Relaxed surfaces of TeLiO4H (Pc)

Miller indices refer to the conventional cell with roughly a = 4.7 Å, b = 6.0 Å, c = 5.2 Å, beta = 98.6°. A slab's termination, or an adsorbate's site, needn't be the most stable one. Unless it was free, the lattice is the bulk crystal's, which may come from another functional.

A (100) slab (6 H, 6 Li, 24 O and 6 Te atoms), relaxed in r2SCAN+rVV10 with the first 14 atoms held:
42
Lattice="5.173 0 0 0 6.1221 0 0 0 26.7969" pbc="T T F"
H 3.52 2.111 11.81
H 0.933 4.011 11.81
O 3.732 2.177 12.807
O 1.146 3.945 12.807
O 1.331 0.624 12.877
O 3.917 5.498 12.877
Te 2.98 0.797 13.91
Te 0.393 5.325 13.91
Li 0.457 2.393 14.073
Li 3.043 3.729 14.073
O 4.669 0.689 14.885
O 2.083 5.433 14.885
O 2.278 2.125 14.987
O 4.864 3.997 14.987
H 4.976 2.025 7.724
H 2.389 4.097 7.724
O 4.048 2.177 7.974
O 1.462 3.945 7.974
O 1.797 0.588 8.199
O 4.384 5.534 8.199
Te 3.44 0.858 9.209
Te 0.854 5.264 9.209
O 5.117 0.626 10.227
O 2.531 5.496 10.227
O 2.835 2.135 10.418
O 0.248 3.987 10.418
Li 1.014 1.975 11.051
Li 3.601 4.147 11.051
H 4.682 2.829 17.156
H 2.095 3.293 17.156
O 0.211 2.175 17.344
O 2.797 3.947 17.344
O 3.086 0.548 17.528
O 0.5 5.574 17.528
Te 4.713 0.836 18.562
Te 2.127 5.287 18.562
O 1.234 0.678 19.562
O 3.82 5.444 19.562
O 4.054 2.091 19.738
O 1.468 4.031 19.738
Li 2.214 2.313 19.885
Li 4.8 3.809 19.885

A (100) slab (6 H, 6 Li, 24 O and 6 Te atoms), relaxed in r2SCAN+rVV10 with the first 16 atoms held:
42
Lattice="5.173 0 0 0 6.1221 0 0 0 28.3003" pbc="T T F"
H 3.52 2.111 11.81
H 0.933 4.011 11.81
O 3.732 2.177 12.807
O 1.146 3.945 12.807
O 1.331 0.624 12.877
O 3.917 5.498 12.877
Te 2.98 0.797 13.91
Te 0.393 5.325 13.91
Li 0.457 2.393 14.073
Li 3.043 3.729 14.073
O 4.669 0.689 14.885
O 2.083 5.433 14.885
O 2.278 2.125 14.987
O 4.864 3.997 14.987
H 2.65 2.111 16.49
H 0.064 4.011 16.49
H 2.203 4.25 7.307
O 2.017 3.989 8.217
O 2.164 0.653 8.255
O 4.604 2.228 8.26
O 4.784 5.515 8.289
Te 3.852 0.891 9.263
Li 1.219 2.415 9.279
Te 1.251 5.398 9.341
Li 3.916 3.759 9.43
O 0.335 0.684 10.34
O 2.95 5.511 10.278
O 3.086 2.151 10.416
O 0.594 4.008 10.375
O 2.802 2.165 17.518
O 0.303 3.93 17.498
O 3.021 5.444 17.536
O 0.392 0.611 17.608
Te 2.083 0.709 18.526
Li 4.628 2.365 18.566
Li 2.151 3.737 18.623
Te 4.651 5.24 18.642
O 3.716 0.651 19.585
O 1.333 2.163 19.627
O 3.912 3.901 19.63
O 1.18 5.45 19.625
H 1.331 1.978 20.575

A (101) slab (8 H, 8 Li, 32 O and 8 Te atoms), relaxed in r2SCAN+rVV10 with the first 22 atoms held:
56
Lattice="6.1221 0 0 0 7.643 0 0 0 27.0976" pbc="T T F"
O 3.945 5.377 11.216
O 0.624 5.273 11.385
Te 5.325 6.647 11.627
O 0.689 0.311 11.849
Li 2.393 6.697 11.795
H 2.111 2.89 11.881
O 3.997 0.219 12.049
O 2.177 3.333 12.8
O 5.498 3.229 12.968
Te 0.797 4.602 13.211
Li 3.729 4.652 13.379
O 5.433 5.909 13.433
H 4.011 0.845 13.465
O 2.125 5.817 13.632
O 3.945 1.288 14.384
O 0.624 1.184 14.552
Te 5.325 2.557 14.794
Li 2.393 2.608 14.963
O 0.689 3.864 15.017
H 2.111 6.443 15.049
O 3.997 3.772 15.216
O 2.177 6.886 15.968
H 5.317 1.883 6.574
O 4.813 2.643 6.9
O 0.72 1.622 8.214
O 0.895 4.379 8.37
Te 5.643 3.226 8.524
Li 2.451 3.413 8.905
O 4.145 4.178 8.946
H 1.679 6.433 9.181
O 2.169 7.191 9.553
O 5.587 7.234 9.773
Te 0.908 0.925 10.013
O 5.59 2.314 10.238
H 4.081 4.93 10.321
O 2.254 2.142 10.425
Li 4.036 1.991 11.368
O 5.496 6.831 16.225
Te 0.821 0.504 16.432
O 5.454 1.865 16.595
Li 3.715 0.56 16.688
O 2.141 1.756 16.734
H 4.061 4.433 16.856
O 4.033 4.799 17.771
O 0.602 4.85 17.775
Te 5.288 6.22 18.115
H 2.105 2.452 18.181
O 0.692 7.553 18.26
O 3.96 7.434 18.432
O 2.219 2.883 19.077
Li 2.384 6.924 19.379
Te 0.86 4.17 19.555
Li 3.889 3.832 19.662
O 5.575 5.647 19.891
O 5.716 3.004 20.092
O 2.185 5.177 20.302

A (001) slab (6 H, 6 Li, 24 O and 6 Te atoms), relaxed in r2SCAN+rVV10 with the first 14 atoms held:
42
Lattice="4.7602 0 0 0 6.1221 0 0 0 28.412" pbc="T T F"
O 0.897 5.433 12.216
O 0.961 2.125 12.426
Te 4.533 0.797 12.92
Li 4.683 3.729 13.012
H 2.371 2.111 13.067
O 3.312 2.177 13.458
O 3.347 5.498 13.653
O 0.424 0.689 14.759
O 0.488 3.997 14.969
Te 4.061 5.325 15.463
Li 4.211 2.393 15.555
H 1.898 4.011 15.61
O 2.84 3.945 16.001
O 2.874 0.624 16.196
O 1.733 5.489 6.881
O 4.704 2.048 7.309
H 3.394 1.927 7.552
O 2.373 2.105 7.73
Li 1.335 3.738 7.651
Te 1.086 0.736 7.843
O 4.314 5.666 8.585
O 1.383 0.753 9.772
O 1.47 4.077 9.837
Te 0.226 5.355 10.348
H 2.873 4.025 10.492
Li 0.741 2.451 10.552
O 3.816 3.928 10.872
O 3.79 0.618 11.144
O 4.692 5.414 17.309
O 4.739 2.163 17.528
Te 3.6 0.789 18.009
Li 3.5 3.717 17.993
H 1.398 2.088 18.166
O 2.326 2.133 18.592
O 2.342 5.477 18.684
O 4.255 0.571 19.791
O 4.035 4 20.474
Te 2.848 5.401 20.541
Li 2.695 2.389 20.783
H 0.623 4.154 20.83
O 1.626 4.04 21.05
O 2.299 0.615 21.617
